Crystal record: La6RuTe5 (C2/m)

The starting structure is a guess, made by putting other elements into another crystal's structure, and relaxing or resizing it with learned potentials.

How was it computed?
VASP relaxed the cell in r2SCAN, with PBE PAW potentials (Ru_pv, Te, La), a 450 eV cutoff, Gaussian smearing of 0.1 eV. A copy was also relaxed with PBEsol (VASP) and the machine-learned potential PET-OMat-S.

Computing times, on virtual CPUs of a shared Intel Xeon server
Method | k-points | One run
r2SCAN (VASP) | 5×5×4 | 5.5 min on 16 CPUs
PBEsol (VASP) | 5×5×4 | 6.2 min on 4 CPUs
SCAN+rVV10 (VASP) | 5×5×4 | 12 min on 4 CPUs
PET-OMat-S | n/a | under 1 s on 1 CPU
One run is the wall time to compute the 12-atom cell from scratch, at fixed geometry with those k-points, plus any analysis of its bands, orbitals and charges, which differs between methods.

The density of states is a broadened average over interpolated bands, and can be 20% or more from the value at the Fermi level itself.

What does the calculation predict?
Property | r2SCAN | PBEsol | PET-OMat-S
Formation energy (eV/atom) | −1.603 | −1.340 | −1.375
Volume per atom (Å³) | 33.72 | 31.77 | 33.58
Bulk modulus (GPa) | n/a | n/a | 46
Density of states within 0.4 eV of E_F (states/eV per atom) | 0.67 | 0.71 | n/a

It has no band gap in r2SCAN, and the states at the Fermi level are mainly La d. PBEsol in the program GPAW has no result, as it didn't converge within the allowed steps.

What is known of its stability?
At 0 K, PET-OMat-S finds no imaginary vibration at the zone centre.

Where are the atoms?
The crystal is monoclinic (C2/m). Its primitive cell in extended XYZ format, in Å:
12
Lattice="3.993 -6.7993 -0.0219 3.993 6.7993 -0.0219 -2.6973 0 7.4662" pbc="T T T"
Ru 0 0 0
Te 2.644 0 3.711
Te 3.993 -2.238 -0.022
Te 3.993 2.238 -0.022
Te 2.644 -4.354 3.711
Te 2.644 4.354 3.711
La -0.202 0 5.615
La 5.49 0 1.807
La 1.14 1.98 1.621
La 4.148 -1.98 5.801
La 4.148 1.98 5.801
La 1.14 -1.98 1.621